Relaxed structures: TiN(001) on Ta2C(01−11) (anti-CdI2 structure)

The metal film is strained to fit the substrate, and the learned potential PET-MAD placed it. DFT then relaxed the substrate's upper half and the film's two nearest planes, with the rest of the film rigid.

The substrate's slab alone (12 C and 24 Ta atoms), relaxed in r2SCAN+rVV10:
36
Lattice="1.5514 5.6171 0 -9.3085 0 0 0 0 26.9537" pbc="T T F"
C -6.205 2.546 5.5
C -3.103 2.546 5.5
C 0 2.546 5.5
Ta -7.757 1.054 5.564
Ta -4.654 1.054 5.564
Ta -1.551 1.054 5.564
Ta -7.757 4.025 5.847
Ta -4.654 4.025 5.847
Ta -1.551 4.025 5.847
Ta -6.206 2.325 7.819
Ta -3.103 2.325 7.819
Ta 0 2.325 7.819
C -7.757 3.856 7.987
C -4.654 3.856 7.987
C -1.551 3.856 7.987
Ta -6.206 5.385 8.175
Ta -3.103 5.385 8.175
Ta 0 5.385 8.175
Ta -7.757 3.613 10.16
Ta -4.654 3.613 10.16
Ta -1.551 3.613 10.16
C -6.206 5.142 10.347
C -3.103 5.142 10.347
C 0 5.142 10.347
Ta -6.205 1.056 10.515
Ta -3.103 1.056 10.515
Ta 0 1.056 10.515
Ta -6.205 4.973 12.488
Ta -3.103 4.973 12.488
Ta 0 4.973 12.488
C -6.206 0.836 12.835
C -3.103 0.836 12.835
C 0 0.836 12.835
Ta -7.757 2.328 12.77
Ta -4.654 2.328 12.77
Ta -1.552 2.328 12.77

The strained film alone (24 N and 24 Ti atoms), relaxed in r2SCAN+rVV10:
48
Lattice="1.5514 5.6171 0 -9.3085 0 0 0 0 26.9537" pbc="T T F"
N -7.743 0.354 15.003
N -1.279 1.29 15.003
N -4.123 2.226 15.003
N -6.967 3.162 15.003
N -0.503 4.099 15.002
N -3.347 5.035 15.003
Ti -3.089 0.354 15.166
Ti -5.933 1.29 15.166
Ti 0.531 2.226 15.166
Ti -2.313 3.162 15.166
Ti -5.157 4.098 15.166
Ti 1.307 5.035 15.166
Ti -7.743 0.354 17.18
N -3.089 0.354 17.172
N -5.933 1.29 17.172
Ti -1.279 1.29 17.18
Ti -4.123 2.226 17.18
N 0.531 2.226 17.172
Ti -6.967 3.163 17.18
N -2.313 3.162 17.171
N -5.157 4.099 17.171
Ti -0.503 4.099 17.18
Ti -3.347 5.035 17.18
N 1.307 5.035 17.171
N -7.743 0.354 19.309
Ti -3.089 0.354 19.308
Ti -5.933 1.29 19.308
N -1.279 1.29 19.309
N -4.123 2.226 19.309
Ti 0.531 2.226 19.308
N -6.967 3.162 19.309
Ti -2.313 3.162 19.308
Ti -5.157 4.099 19.308
N -0.503 4.099 19.309
N -3.347 5.035 19.309
Ti 1.307 5.035 19.308
Ti -7.743 0.354 21.421
N -3.089 0.354 21.421
N -5.933 1.29 21.421
Ti -1.279 1.29 21.421
Ti -4.123 2.226 21.421
N 0.531 2.226 21.421
Ti -6.967 3.162 21.421
N -2.313 3.162 21.421
N -5.157 4.099 21.421
Ti -0.503 4.099 21.421
Ti -3.347 5.035 21.421
N 1.307 5.035 21.421
